Relaxed structures from a DFT study of Ti on Si's site at the C core of the Frank partial of vacancy type in SiC (P63mc)

They can include metastable forms and reference structures, such as a clean host or a free molecule. Learned potentials proposed many of the starting structures, and made any amorphous part.

The defect in the dipole's cell (C360Si359Ti), relaxed in r2SCAN:
720
Lattice="15.9459 -19.0004 0.0069 16.0182 19.0004 0.1043 0 0 12.3107" pbc="T T T"
Si 19.474 -8.436 0.048
C 14.196 -6.481 0.049
C 21.252 -9.001 0.052
C 19.482 -6.548 0.07
Si 15.984 -5.925 0.066
Si 21.237 -5.869 0.074
C 16.034 -4.054 0.102
C 21.256 -4.002 0.093
C 10.711 -3.6 0.075
Si 17.8 -3.436 0.108
Si 12.608 -3.315 0.098
C 17.885 -1.564 0.147
Si 21.366 -0.914 0.149
C 9.002 2.822 0.127
Si 21.252 3.993 0.146
C 10.691 5.585 0.118
Si 7.117 5.736 0.069
C 16.012 5.927 0.123
C 21.278 5.854 0.106
Si 12.457 6.363 0.12
Si 17.771 6.57 0.115
C 7.126 7.645 0.066
C 12.467 8.244 0.097
C 17.767 8.463 0.091
Si 10.659 8.672 0.088
Si 15.989 9.075 0.091
C 10.662 10.555 0.066
C 12.839 -1.524 0.163
Ti 10.886 -1.12 0.196
Si 16.144 -0.936 0.155
C 16.136 0.929 0.19
Si 14.399 1.546 0.204
Si 19.546 1.551 0.221
C 14.3 3.405 0.162
C 19.497 3.423 0.155
Si 10.742 3.718 0.158
Si 16.036 4.054 0.152
C 11.072 0.857 0.299
C 21.283 0.916 0.303
Si 9.247 0.967 0.432
Si 6.336 0.234 1.232
C 4.475 -0.358 1.347
C 25.259 0.463 1.345
C 7.961 -3.322 1.417
C 2.616 -2.903 1.446
Si 4.441 -2.306 1.422
Si 0.781 0.324 1.426
C 16.778 -16.752 1.47
C 18.614 -14.201 1.521
C 13.231 -14.032 1.5
Si 15.029 -13.484 1.513
Si 20.404 -13.521 1.549
C 15.04 -11.565 1.543
C 9.73 -11.089 1.518
Si 13.284 -10.814 1.536
C 7.944 -8.375 1.5
Si 11.512 -8.13 1.536
C 6.153 -5.676 1.478
Si 7.954 -5.222 1.469
Si 24.233 -1.104 1.538
C 30.886 -0.306 1.537
Si 27.184 0.534 1.478
C 6.344 2.281 1.482
Si 2.66 2.877 1.471
C 20.399 -11.591 1.575
Si 18.607 -10.997 1.562
C 18.597 -9.097 1.581
C 13.263 -8.919 1.554
C 23.924 -8.755 1.601
Si 16.83 -8.455 1.576
Si 22.118 -8.311 1.596
C 16.845 -6.565 1.602
C 22.118 -6.442 1.609
C 11.516 -6.238 1.553
Si 18.612 -5.937 1.612
Si 13.344 -5.825 1.592
Si 23.866 -5.716 1.6
C 18.651 -4.064 1.64
C 13.406 -3.98 1.643
C 23.846 -3.894 1.597
Si 20.401 -3.405 1.64
Si 25.498 -2.981 1.591
C 29.105 -2.935 1.566
C 27.364 2.526 1.562
Si 29.185 3.03 1.575
Si 8.043 3.289 1.633
Si 23.88 3.805 1.577
C 8.03 5.203 1.618
C 23.934 5.653 1.588
Si 25.754 6.011 1.601
Si 9.778 6.084 1.646
Si 20.416 6.51 1.643
C 9.796 7.97 1.628
Si 7.982 8.365 1.606
C 15.122 8.419 1.635
C 20.417 8.393 1.622
Si 23.994 8.733 1.608
Si 13.328 8.935 1.631
Si 18.653 9.077 1.626
C 13.317 10.836 1.608
C 18.637 10.976 1.607
Si 11.508 11.292 1.602
Si 22.195 11.417 1.603
Si 16.853 11.631 1.604
C 11.493 13.208 1.589
C 16.834 13.554 1.583
Si 13.213 14.084 1.581
Si 18.629 14.173 1.577
Si 14.965 16.754 1.554
Si 15.193 -3.409 1.651
Si 9.757 -2.995 1.673
C 15.305 -1.549 1.707
C 20.5 -1.545 1.682
Si 13.574 -0.908 1.715
Si 18.741 -0.937 1.692
C 18.705 0.928 1.75
Si 16.967 1.562 1.729
C 11.685 3.301 1.709
C 16.901 3.438 1.695
C 22.096 3.363 1.689
Si 13.413 3.979 1.697
Si 18.645 4.056 1.69
C 13.372 5.833 1.663
C 18.643 5.932 1.658
Si 15.125 6.531 1.658
C 13.586 0.929 1.758
Si 11.837 1.477 1.799
C 9.806 -1.167 1.927
Si 22.172 1.517 1.881
C 8.693 -0.067 2.106
C 7.226 -0.541 2.649
Si 24.48 1.279 2.83
Si 7.154 -2.5 2.915
Si 3.555 0.304 2.921
C 14.037 -16.689 3.005
Si 15.87 -16.096 3.014
C 15.911 -14.17 3.047
Si 12.381 -13.291 3.044
Si 8.844 -7.841 3.042
C 8.827 -5.941 3.022
Si 5.302 -4.946 3.01
C 5.327 -3.004 2.974
C 1.708 -0.325 2.956
C 28.056 -0.268 3.039
C 3.581 2.236 3.002
Si 5.4 2.906 3.03
Si 17.711 -13.556 3.063
C 17.715 -11.636 3.094
C 12.383 -11.376 3.07
Si 15.942 -10.967 3.087
Si 21.264 -10.89 3.122
Si 10.637 -10.559 3.059
C 15.935 -9.071 3.108
C 21.252 -9.001 3.129
C 10.6 -8.664 3.069
Si 14.178 -8.361 3.101
Si 19.474 -8.437 3.126
Si 24.797 -8.048 3.141
C 14.197 -6.484 3.127
C 19.482 -6.549 3.148
C 24.799 -6.176 3.138
Si 15.985 -5.927 3.145
Si 10.656 -5.564 3.099
Si 26.519 -5.274 3.134
Si 22.994 -3.319 3.135
C 26.493 -3.343 3.127
Si 28.155 -2.336 3.1
C 23.162 -1.422 3.109
Si 29.955 0.357 3.073
C 24.7 3.098 3.094
Si 26.544 3.331 3.111
C 5.381 4.868 3.081
C 26.601 5.254 3.135
Si 7.118 5.737 3.144
Si 23.076 6.336 3.139
C 7.126 7.646 3.142
C 23.077 8.211 3.145
C 10.661 10.556 3.143
C 21.3 10.849 3.145
C 15.971 10.979 3.147
Si 14.171 11.548 3.143
Si 19.533 11.587 3.142
C 14.142 13.491 3.123
C 19.52 13.506 3.121
Si 15.922 14.186 3.119
C 15.895 16.116 3.097
Si 17.717 16.75 3.086
Si 21.237 -5.869 3.151
C 16.038 -4.059 3.182
C 21.256 -4.002 3.171
C 10.703 -3.701 3.155
Si 17.802 -3.437 3.187
Si 12.548 -3.328 3.178
C 17.889 -1.564 3.229
C 12.683 -1.504 3.249
Si 16.151 -0.932 3.24
Si 21.366 -0.914 3.227
C 8.988 2.867 3.207
C 14.301 3.41 3.241
C 19.498 3.423 3.233
Si 10.739 3.738 3.231
Si 21.252 3.993 3.224
Si 16.038 4.056 3.23
C 10.69 5.597 3.194
C 16.013 5.929 3.201
C 21.278 5.855 3.184
Si 12.458 6.368 3.196
Si 17.772 6.571 3.193
C 12.468 8.247 3.175
C 17.768 8.463 3.169
Si 10.659 8.673 3.164
Si 21.319 8.959 3.157
Si 15.99 9.076 3.169
Si 10.966 -0.865 3.33
C 16.138 0.932 3.271
Si 14.401 1.552 3.284
Si 19.547 1.552 3.298
C 11.037 0.918 3.371
C 21.283 0.916 3.381
Si 9.217 1.035 3.499
Si 6.332 0.233 4.314
C 4.476 -0.357 4.431
C 25.259 0.463 4.422
C 16.778 -16.752 4.548
Si 7.964 -5.216 4.544
C 7.991 -3.309 4.489
C 2.616 -2.902 4.525
Si 4.442 -2.305 4.501
Si 0.781 0.325 4.504
Si 2.66 2.877 4.549
C 18.615 -14.201 4.599
C 13.231 -14.033 4.578
Si 15.03 -13.485 4.591
Si 20.405 -13.521 4.627
C 15.04 -11.566 4.62
C 9.731 -11.089 4.595
Si 18.607 -10.997 4.64
Si 13.285 -10.817 4.614
C 13.264 -8.925 4.632
C 7.943 -8.38 4.58
Si 11.513 -8.14 4.616
C 11.519 -6.258 4.634
C 6.159 -5.67 4.556
C 29.105 -2.935 4.644
Si 24.235 -1.105 4.615
C 30.886 -0.306 4.615
Si 27.184 0.534 4.555
C 6.342 2.285 4.562
C 27.364 2.526 4.64
Si 14.965 16.754 4.633
C 20.4 -11.591 4.653
C 18.598 -9.097 4.658
C 23.923 -8.754 4.679
Si 16.83 -8.456 4.654
Si 22.118 -8.311 4.673
C 16.846 -6.567 4.68
C 22.118 -6.442 4.687
Si 18.613 -5.938 4.69
Si 13.34 -5.826 4.667
Si 23.866 -5.716 4.678
C 18.652 -4.065 4.719
C 13.398 -3.977 4.711
C 23.846 -3.895 4.674
Si 15.186 -3.415 4.723
Si 20.402 -3.406 4.718
Si 9.812 -3 4.697
Si 25.499 -2.981 4.669
Si 29.185 3.03 4.653
Si 8.036 3.308 4.716
Si 23.88 3.805 4.654
C 8.027 5.215 4.7
C 23.934 5.653 4.666
C 13.374 5.839 4.741
C 18.644 5.933 4.735
Si 25.755 6.011 4.678
Si 9.777 6.09 4.725
Si 15.127 6.535 4.736
Si 20.416 6.511 4.721
C 9.796 7.974 4.707
Si 7.981 8.367 4.684
C 15.123 8.421 4.712
C 20.417 8.394 4.7
Si 23.993 8.73 4.686
Si 13.328 8.937 4.709
Si 18.654 9.078 4.703
C 13.317 10.837 4.686
C 18.638 10.977 4.685
Si 11.508 11.292 4.68
Si 22.199 11.42 4.681
Si 16.854 11.632 4.682
C 11.493 13.208 4.667
C 16.835 13.555 4.661
Si 13.212 14.085 4.659
Si 18.631 14.174 4.655
C 15.282 -1.551 4.769
C 20.502 -1.545 4.76
Si 13.553 -0.913 4.79
Si 18.744 -0.936 4.77
C 13.574 0.928 4.828
C 18.706 0.929 4.828
Si 16.969 1.564 4.807
C 11.685 3.322 4.783
C 16.903 3.44 4.773
C 22.096 3.363 4.767
Si 13.416 3.989 4.773
Si 18.647 4.057 4.768
C 9.951 -1.176 4.899
Si 11.834 1.51 4.88
Si 22.173 1.517 4.958
C 8.764 -0.067 5.138
C 7.275 -0.552 5.699
Si 24.48 1.279 5.908
C 5.338 -3.001 6.049
Si 7.172 -2.502 5.983
C 1.709 -0.324 6.035
Si 3.556 0.306 6.001
C 14.037 -16.689 6.082
Si 15.87 -16.096 6.092
C 15.911 -14.17 6.125
Si 17.711 -13.556 6.141
Si 12.381 -13.292 6.122
C 12.383 -11.378 6.148
Si 10.637 -10.562 6.138
C 10.599 -8.67 6.148
Si 8.845 -7.842 6.119
C 8.83 -5.942 6.098
Si 5.306 -4.944 6.087
C 28.056 -0.268 6.117
C 3.581 2.237 6.08
Si 5.4 2.907 6.109
C 17.716 -11.637 6.172
Si 15.942 -10.967 6.165
Si 21.264 -10.889 6.201
C 15.935 -9.072 6.185
C 21.252 -9 6.207
Si 14.178 -8.362 6.177
Si 19.473 -8.437 6.204
Si 24.797 -8.047 6.219
C 14.196 -6.484 6.203
C 19.483 -6.549 6.226
C 24.798 -6.176 6.216
Si 15.984 -5.928 6.221
Si 21.238 -5.869 6.229
Si 10.66 -5.566 6.173
Si 26.519 -5.274 6.212
C 21.258 -4.002 6.248
C 10.71 -3.705 6.222
Si 22.995 -3.319 6.212
C 26.493 -3.343 6.205
Si 28.154 -2.335 6.178
C 23.164 -1.422 6.186
Si 29.955 0.357 6.151
C 24.699 3.098 6.172
Si 26.544 3.331 6.189
C 5.38 4.869 6.16
C 26.601 5.254 6.213
Si 7.116 5.742 6.226
Si 23.076 6.335 6.217
C 7.126 7.649 6.222
C 23.077 8.21 6.224
C 17.768 8.464 6.247
Si 10.658 8.674 6.243
Si 21.32 8.96 6.234
Si 15.99 9.077 6.247
C 10.661 10.557 6.221
C 21.301 10.851 6.222
C 15.971 10.98 6.225
Si 14.171 11.549 6.221
Si 19.534 11.588 6.22
C 14.142 13.491 6.201
C 19.523 13.508 6.198
Si 15.922 14.187 6.196
C 15.895 16.117 6.175
Si 17.718 16.751 6.164
C 16.034 -4.058 6.256
Si 17.8 -3.437 6.262
Si 12.55 -3.33 6.255
C 17.881 -1.564 6.301
C 12.698 -1.507 6.332
Si 16.14 -0.933 6.309
Si 21.369 -0.914 6.304
C 16.134 0.931 6.344
C 8.991 2.863 6.279
C 14.3 3.41 6.316
C 19.498 3.424 6.311
Si 10.738 3.743 6.31
Si 21.253 3.993 6.302
Si 16.038 4.057 6.307
C 10.69 5.601 6.273
C 16.013 5.93 6.278
C 21.278 5.855 6.262
Si 12.459 6.371 6.275
Si 17.772 6.572 6.271
C 12.467 8.249 6.253
Si 10.989 -0.858 6.38
C 11.053 0.928 6.444
Si 14.398 1.551 6.357
Si 19.549 1.553 6.376
C 21.285 0.917 6.458
Si 9.23 1.026 6.561
Si 6.354 0.233 7.386
C 4.488 -0.356 7.505
C 25.259 0.463 7.5
C 16.778 -16.752 7.626
C 6.161 -5.67 7.633
Si 7.966 -5.218 7.62
C 7.995 -3.312 7.566
C 2.62 -2.901 7.601
Si 4.448 -2.303 7.576
Si 0.782 0.325 7.582
Si 27.184 0.534 7.633
C 6.347 2.283 7.639
Si 2.66 2.878 7.627
C 18.615 -14.2 7.677
C 13.231 -14.033 7.656
Si 15.03 -13.485 7.668
Si 20.405 -13.521 7.706
C 15.04 -11.566 7.698
C 20.4 -11.591 7.731
C 9.731 -11.09 7.675
Si 18.607 -10.997 7.718
Si 13.285 -10.817 7.691
C 18.598 -9.097 7.736
C 13.265 -8.925 7.709
Si 16.83 -8.456 7.731
C 7.943 -8.38 7.658
Si 11.514 -8.141 7.694
C 11.519 -6.259 7.711
Si 13.341 -5.827 7.744
Si 25.498 -2.981 7.747
C 29.105 -2.935 7.722
Si 24.235 -1.105 7.693
C 30.886 -0.305 7.693
C 27.364 2.526 7.717
Si 29.185 3.03 7.73
Si 23.88 3.805 7.732
C 23.934 5.653 7.744
C 11.493 13.209 7.744
C 16.836 13.555 7.739
Si 13.213 14.085 7.736
Si 18.632 14.175 7.732
Si 14.965 16.755 7.71
C 23.924 -8.754 7.757
Si 22.118 -8.311 7.751
C 16.846 -6.567 7.756
C 22.118 -6.442 7.765
Si 18.613 -5.938 7.767
Si 23.866 -5.716 7.756
C 18.652 -4.065 7.794
C 13.4 -3.979 7.788
C 23.846 -3.894 7.752
Si 15.188 -3.415 7.8
Si 20.402 -3.406 7.794
Si 9.815 -3.002 7.751
C 15.287 -1.552 7.846
C 20.502 -1.545 7.834
Si 18.745 -0.936 7.842
Si 8.039 3.303 7.792
C 16.902 3.44 7.848
C 22.096 3.363 7.845
Si 18.646 4.057 7.845
C 8.028 5.212 7.777
C 13.374 5.84 7.818
C 18.644 5.933 7.813
Si 25.755 6.011 7.757
Si 9.778 6.088 7.806
Si 15.127 6.535 7.814
Si 20.416 6.511 7.798
C 9.796 7.973 7.786
Si 7.981 8.367 7.764
C 15.123 8.421 7.79
C 20.417 8.394 7.777
Si 23.994 8.73 7.765
Si 13.328 8.936 7.787
Si 18.654 9.078 7.781
C 13.317 10.837 7.764
C 18.639 10.977 7.762
Si 11.508 11.292 7.758
Si 22.199 11.42 7.759
Si 16.854 11.632 7.76
C 9.951 -1.173 7.913
Si 13.56 -0.913 7.868
C 13.579 0.927 7.906
C 18.706 0.929 7.902
Si 16.969 1.564 7.882
C 11.686 3.323 7.861
Si 13.417 3.989 7.851
Si 11.842 1.512 7.956
Si 22.173 1.517 8.037
C 8.769 -0.069 8.204
C 7.283 -0.56 8.772
Si 24.48 1.279 8.986
C 5.337 -3.002 9.125
Si 7.171 -2.507 9.058
C 1.711 -0.324 9.111
Si 3.56 0.305 9.075
C 14.037 -16.689 9.16
Si 15.87 -16.096 9.17
C 15.911 -14.17 9.203
Si 17.71 -13.555 9.219
Si 12.381 -13.291 9.2
C 17.715 -11.636 9.249
C 12.383 -11.376 9.226
Si 15.942 -10.967 9.242
Si 10.637 -10.559 9.217
C 10.6 -8.665 9.229
Si 8.844 -7.842 9.196
C 8.829 -5.943 9.177
Si 10.658 -5.566 9.246
Si 5.306 -4.946 9.164
C 28.056 -0.268 9.195
Si 29.955 0.358 9.228
C 3.583 2.237 9.158
Si 5.403 2.905 9.186
C 24.7 3.098 9.25
C 5.381 4.867 9.238
Si 17.719 16.751 9.241
Si 21.264 -10.89 9.279
C 15.935 -9.071 9.263
C 21.252 -9.001 9.285
Si 14.178 -8.362 9.255
Si 19.474 -8.437 9.281
Si 24.797 -8.048 9.297
C 14.197 -6.485 9.28
C 19.482 -6.548 9.303
C 24.799 -6.176 9.294
Si 15.985 -5.928 9.298
Si 21.237 -5.869 9.307
Si 26.519 -5.274 9.29
C 16.038 -4.059 9.331
C 21.256 -4.002 9.326
C 10.707 -3.704 9.29
Si 17.803 -3.437 9.338
Si 12.552 -3.33 9.33
Si 22.994 -3.319 9.29
C 26.493 -3.343 9.283
Si 28.154 -2.335 9.256
C 23.162 -1.422 9.264
Si 26.544 3.331 9.267
C 26.601 5.254 9.291
Si 7.118 5.736 9.305
C 21.278 5.855 9.339
Si 23.076 6.336 9.295
Si 17.772 6.571 9.348
C 7.126 7.645 9.301
C 12.468 8.247 9.331
C 23.077 8.212 9.303
C 17.768 8.463 9.324
Si 10.659 8.673 9.322
Si 21.32 8.959 9.312
Si 15.99 9.076 9.325
C 10.661 10.555 9.299
C 21.301 10.849 9.299
C 15.971 10.979 9.303
Si 14.171 11.548 9.298
Si 19.534 11.587 9.297
C 14.143 13.491 9.278
C 19.523 13.508 9.276
Si 15.923 14.187 9.274
C 15.896 16.117 9.252
C 17.893 -1.565 9.373
C 12.694 -1.508 9.407
Si 10.98 -0.861 9.411
Si 16.157 -0.932 9.379
Si 21.366 -0.914 9.382
C 16.139 0.933 9.418
Si 14.401 1.552 9.434
C 8.994 2.858 9.355
C 14.301 3.41 9.392
C 19.497 3.423 9.388
Si 10.741 3.733 9.393
Si 21.252 3.993 9.379
Si 16.037 4.056 9.385
C 10.691 5.594 9.353
C 16.013 5.929 9.356
Si 12.459 6.367 9.354
C 11.057 0.92 9.515
C 21.283 0.916 9.536
Si 19.546 1.552 9.453
Si 9.239 1.024 9.634
Si 6.351 0.23 10.465
C 7.972 -3.329 10.646
C 4.486 -0.358 10.581
C 25.259 0.463 10.578
C 16.778 -16.752 10.703
C 13.231 -14.032 10.734
Si 15.03 -13.484 10.746
C 7.945 -8.374 10.738
C 6.155 -5.676 10.712
Si 7.959 -5.226 10.698
C 2.619 -2.902 10.678
Si 4.446 -2.305 10.652
Si 0.782 0.325 10.658
Si 27.184 0.535 10.711
C 6.348 2.279 10.717
Si 2.66 2.877 10.704
C 18.614 -14.201 10.754
Si 20.404 -13.521 10.783
C 15.04 -11.565 10.776
C 20.399 -11.591 10.808
C 9.731 -11.089 10.752
Si 18.607 -10.997 10.795
Si 13.284 -10.814 10.769
C 18.597 -9.097 10.814
C 13.263 -8.919 10.787
C 23.924 -8.755 10.834
Si 16.83 -8.455 10.809
Si 22.118 -8.311 10.829
Si 11.512 -8.13 10.775
C 16.845 -6.565 10.835
C 22.118 -6.442 10.842
C 11.517 -6.238 10.794
Si 18.612 -5.937 10.845
Si 13.344 -5.826 10.82
Si 23.865 -5.716 10.833
C 23.846 -3.895 10.83
Si 9.784 -3.006 10.787
Si 25.498 -2.98 10.825
C 29.105 -2.935 10.799
C 9.829 -1.177 10.839
Si 24.233 -1.105 10.771
C 30.886 -0.305 10.77
C 27.364 2.526 10.795
Si 29.185 3.03 10.808
Si 23.88 3.805 10.81
C 23.934 5.653 10.822
Si 25.754 6.011 10.835
Si 7.982 8.365 10.841
Si 23.994 8.733 10.844
C 13.317 10.836 10.841
C 18.638 10.976 10.84
Si 11.508 11.292 10.835
Si 22.196 11.417 10.837
Si 16.854 11.632 10.837
C 11.493 13.208 10.822
C 16.835 13.555 10.816
Si 13.213 14.085 10.814
Si 18.631 14.174 10.81
Si 14.965 16.755 10.787
C 18.651 -4.064 10.873
C 13.407 -3.982 10.858
Si 15.196 -3.41 10.873
Si 20.401 -3.405 10.873
C 15.314 -1.551 10.905
C 20.5 -1.545 10.914
Si 13.588 -0.911 10.936
Si 18.742 -0.937 10.923
Si 8.045 3.287 10.874
C 11.685 3.293 10.942
C 16.901 3.438 10.927
C 22.096 3.363 10.922
Si 13.412 3.977 10.93
Si 18.645 4.056 10.923
C 8.031 5.202 10.857
C 13.372 5.831 10.896
C 18.643 5.932 10.891
Si 9.779 6.083 10.884
Si 15.125 6.531 10.891
Si 20.416 6.51 10.876
C 9.797 7.97 10.864
C 15.122 8.418 10.868
C 20.417 8.393 10.855
Si 13.327 8.935 10.865
Si 18.653 9.077 10.859
C 13.588 0.926 10.979
C 18.705 0.928 10.982
Si 16.967 1.561 10.961
Si 11.837 1.465 11.05
Si 22.172 1.517 11.114
C 8.761 -0.104 11.298
C 7.264 -0.574 11.857
Si 7.156 -2.516 12.139
Si 24.48 1.279 12.064
C 14.037 -16.689 12.237
Si 15.87 -16.096 12.247
Si 5.301 -4.95 12.243
C 5.328 -3.007 12.204
C 1.709 -0.325 12.187
Si 3.556 0.305 12.152
C 3.581 2.236 12.234
C 15.911 -14.17 12.28
Si 17.71 -13.555 12.296
Si 12.381 -13.291 12.277
C 17.715 -11.636 12.327
C 12.382 -11.375 12.303
Si 15.941 -10.966 12.32
Si 10.637 -10.559 12.294
C 15.934 -9.07 12.341
C 10.6 -8.664 12.304
Si 14.179 -8.359 12.333
Si 8.852 -7.833 12.275
C 8.841 -5.922 12.257
Si 10.665 -5.519 12.331
Si 28.154 -2.335 12.333
C 23.161 -1.422 12.342
C 28.056 -0.268 12.272
Si 29.955 0.357 12.306
Si 5.401 2.905 12.263
C 24.7 3.098 12.327
Si 26.544 3.331 12.344
C 5.38 4.867 12.314
C 15.896 16.116 12.329
Si 17.718 16.75 12.318
Si 21.264 -10.89 12.355
Si 24.797 -8.048 12.374
C 24.799 -6.176 12.371
Si 26.519 -5.274 12.367
Si 22.994 -3.319 12.368
C 26.492 -3.343 12.36
C 26.601 5.255 12.369
Si 23.075 6.335 12.372
C 23.076 8.211 12.379
Si 21.319 8.958 12.39
C 21.299 10.847 12.378
C 15.971 10.979 12.38
Si 14.171 11.548 12.376
Si 19.532 11.586 12.375
C 14.142 13.491 12.356
C 19.519 13.505 12.354
Si 15.922 14.186 12.351
